Relaxed structures: In0.875Ga0.125As/In0.625Al0.375P on In0.625Al0.375As(001)

Each layer is strained to the substrate's lattice, and an alloy is one quasirandom cell.

A superlattice of the two layers (Al7As24Ga3In38P24), relaxed in r2SCAN:
96
Lattice="8.3835 0 0 0 8.3835 0 0 0 34.9051" pbc="T T T"
In 0.018 0.003 0.765
In 4.173 0.004 0.828
In 0.015 4.185 0.822
Ga 4.171 4.188 0.827
As 6.189 4.186 2.245
As 6.305 0.005 2.315
As 2.19 4.177 2.292
As 2.077 0.015 2.364
In 6.274 2.114 3.845
In 6.274 6.269 3.827
In 2.11 2.115 3.912
In 2.107 6.27 3.857
As 8.354 2.104 5.43
As 4.201 6.289 5.402
As 8.373 6.278 5.382
As 4.223 2.093 5.453
In 4.222 4.214 6.972
In 8.354 4.213 6.967
In 4.219 8.36 6.978
In 8.352 8.36 6.974
As 2.102 0.001 8.491
As 2.094 4.192 8.468
As 6.291 4.291 8.572
As 6.275 8.281 8.593
In 2.117 2.11 10.027
In 6.275 2.107 10.026
In 2.113 6.275 10.025
Ga 6.276 6.272 10.031
As 8.287 6.298 11.445
As 0.003 2.08 11.54
As 4.291 6.2 11.511
As 4.198 2.19 11.606
Ga 4.222 4.218 12.996
In 8.366 4.215 13.018
In 4.216 8.362 13.017
In 8.359 8.354 13.064
As 2.207 4.223 14.42
As 6.186 4.198 14.476
As 2.119 8.363 14.56
As 6.264 8.381 14.618
In 2.146 2.143 16.027
In 6.24 2.142 16.095
In 2.146 6.248 16.078
In 6.239 6.245 16.105
As 0.021 2.116 17.551
As 0.011 6.27 17.572
As 4.17 2.201 17.689
As 4.181 6.186 17.712
In 0.016 0.007 19.099
In 4.178 0.007 19.134
In 0.016 4.187 19.128
Al 4.179 4.187 19.129
P 6.175 4.187 20.434
P 6.297 0.005 20.544
P 2.212 4.189 20.484
P 2.088 0.003 20.592
In 6.252 2.131 21.945
In 6.252 6.253 21.936
In 2.136 2.13 22.001
In 2.136 6.254 21.996
P 8.361 2.21 23.372
P 8.36 6.174 23.367
P 4.221 2.095 23.491
P 4.222 6.288 23.486
Al 4.23 4.192 24.694
Al 8.344 4.193 24.68
Al 4.231 8.383 24.705
In 8.332 8.382 24.692
P 2.093 4.192 25.814
P 2.202 -0.001 25.928
P 6.288 4.192 25.999
P 6.168 0 26.113
In 2.132 2.132 27.305
Al 6.256 2.128 27.309
In 2.132 6.252 27.306
Al 6.256 6.255 27.309
P 8.279 2.084 28.578
P 8.279 6.299 28.578
P 4.302 2.212 28.688
P 4.302 6.171 28.688
Al 4.235 4.192 30.032
In 8.339 4.192 30.008
In 4.234 8.382 30.017
In 8.336 8.382 30.057
P 2.196 4.192 31.296
P 6.184 4.193 31.401
P 2.115 8.382 31.431
P 6.262 8.381 31.537
In 2.139 2.141 32.829
In 2.138 6.241 32.833
In 6.244 2.141 32.906
In 6.244 6.241 32.914
P 0.021 2.119 34.248
P 0.022 6.262 34.258
P 4.168 2.203 34.388
P 4.166 6.18 34.397
